Relaxed surfaces of IrBiSe (P213)

Miller indices refer to the conventional cell with roughly a = 6.3 Å. A slab's termination, or an adsorbate's site, needn't be the most stable one. Unless it was free, the lattice is the bulk crystal's, which may come from another functional.

A (100) slab (8 Bi, 8 Ir and 8 Se atoms), relaxed in r2SCAN+rVV10:
24
Lattice="6.319 0 0 0 6.319 0 0 0 25.581" pbc="T T F"
Bi 2.239 0.966 7.169
Se 0.754 4.048 7.369
Ir 6.263 6.242 8.102
Ir 2.916 3.271 8.375
Se 3.889 5.596 8.71
Bi 5.431 2.36 8.815
Bi 0.834 5.428 10.42
Se 2.364 2.302 10.46
Ir 3.238 0.053 11.109
Ir 0.055 3.008 11.282
Se 5.543 0.713 11.965
Bi 3.959 3.927 12.014
Bi 2.36 0.767 13.567
Se 0.776 3.872 13.616
Ir 6.264 6.168 14.299
Ir 3.081 3.212 14.472
Se 3.955 5.462 15.121
Bi 5.485 2.268 15.161
Bi 0.888 5.52 16.766
Se 2.43 2.436 16.871
Ir 3.403 0.111 17.206
Ir 0.056 3.082 17.479
Se 5.565 0.889 18.212
Bi 4.08 4.126 18.412

A (100) slab with H added as an adsorbate (8 Bi, 1 H, 8 Ir and 8 Se atoms, net moment 0.6 μB), relaxed in r2SCAN+rVV10 with the first 16 atoms held:
25
Lattice="6.319 0 0 0 6.319 0 0 0 25.581" pbc="T T F"
Bi 2.239 0.966 5.919
Se 0.754 4.048 6.119
Ir 6.263 6.242 6.852
Ir 2.916 3.271 7.125
Se 3.889 5.596 7.46
Bi 5.431 2.36 7.565
Se 2.364 2.302 9.21
Bi 0.834 5.428 9.17
Ir 3.238 0.053 9.859
Ir 0.055 3.008 10.032
Se 5.543 0.713 10.715
Bi 3.959 3.927 10.764
Bi 2.36 0.767 12.317
Se 0.776 3.872 12.366
Ir 6.264 6.168 13.049
Ir 3.081 3.212 13.222
Bi 5.475 2.258 13.885
Se 3.955 5.52 13.876
Se 2.372 2.384 15.549
Bi 0.807 5.478 15.569
Ir 3.252 0.096 16.192
Ir 0.023 2.986 16.231
Se 5.514 0.812 17.028
Bi 4.019 4.021 17.103
H 2.705 0.511 17.625

A (100) slab with H added as an adsorbate (8 Bi, 1 H, 8 Ir and 8 Se atoms, net moment 0.1 μB), relaxed in r2SCAN+rVV10 with the first 16 atoms held:
25
Lattice="6.319 0 0 0 6.319 0 0 0 25.581" pbc="T T F"
Bi 2.239 0.966 5.919
Se 0.754 4.048 6.119
Ir 6.263 6.242 6.852
Ir 2.916 3.271 7.125
Se 3.889 5.596 7.46
Bi 5.431 2.36 7.565
Se 2.364 2.302 9.21
Bi 0.834 5.428 9.17
Ir 3.238 0.053 9.859
Ir 0.055 3.008 10.032
Se 5.543 0.713 10.715
Bi 3.959 3.927 10.764
Bi 2.36 0.767 12.317
Se 0.776 3.872 12.366
Ir 6.264 6.168 13.049
Ir 3.081 3.212 13.222
Bi 5.478 2.242 13.846
Se 3.945 5.483 13.904
Bi 0.899 5.585 15.54
H 5.179 4.028 15.615
Se 2.43 2.455 15.659
Ir 3.371 0.125 16.071
Ir 0.02 3.133 16.205
Se 5.535 0.907 17.006
Bi 3.933 4.128 17.347

A (100) slab (8 Bi, 8 Ir and 8 Se atoms), relaxed in HSE06+D4 with the first 16 atoms held:
24
Lattice="6.319 0 0 0 6.319 0 0 0 25.581" pbc="T T F"
Bi 2.239 0.966 5.919
Se 0.754 4.048 6.119
Ir 6.263 6.242 6.852
Ir 2.916 3.271 7.125
Se 3.889 5.596 7.46
Bi 5.431 2.36 7.565
Se 2.364 2.302 9.21
Bi 0.834 5.428 9.17
Ir 3.238 0.053 9.859
Ir 0.055 3.008 10.032
Se 5.543 0.713 10.715
Bi 3.959 3.927 10.764
Bi 2.36 0.767 12.317
Se 0.776 3.872 12.366
Ir 6.264 6.168 13.049
Ir 3.081 3.212 13.222
Se 3.957 5.466 13.828
Bi 5.483 2.266 13.868
Bi 0.895 5.532 15.467
Se 2.431 2.458 15.569
Ir 3.389 0.133 15.887
Ir 0.069 3.097 16.154
Se 5.562 0.907 16.841
Bi 4.089 4.143 17.059

A (100) slab with H added as an adsorbate (8 Bi, 1 H, 8 Ir and 8 Se atoms, net moment 1 μB), relaxed in HSE06+D4 with the first 16 atoms held:
25
Lattice="6.319 0 0 0 6.319 0 0 0 25.581" pbc="T T F"
Bi 2.239 0.966 5.919
Se 0.754 4.048 6.119
Ir 6.263 6.242 6.852
Ir 2.916 3.271 7.125
Se 3.889 5.596 7.46
Bi 5.431 2.36 7.565
Se 2.364 2.302 9.21
Bi 0.834 5.428 9.17
Ir 3.238 0.053 9.859
Ir 0.055 3.008 10.032
Se 5.543 0.713 10.715
Bi 3.959 3.927 10.764
Bi 2.36 0.767 12.317
Se 0.776 3.872 12.366
Ir 6.264 6.168 13.049
Ir 3.081 3.212 13.222
Bi 5.478 2.255 13.835
Se 3.956 5.524 13.824
Se 2.372 2.386 15.51
Bi 0.811 5.491 15.514
Ir 3.234 0.112 16.122
Ir 0.041 2.995 16.169
Se 5.513 0.822 16.929
Bi 4.043 4.052 16.935
H 2.698 0.519 17.555
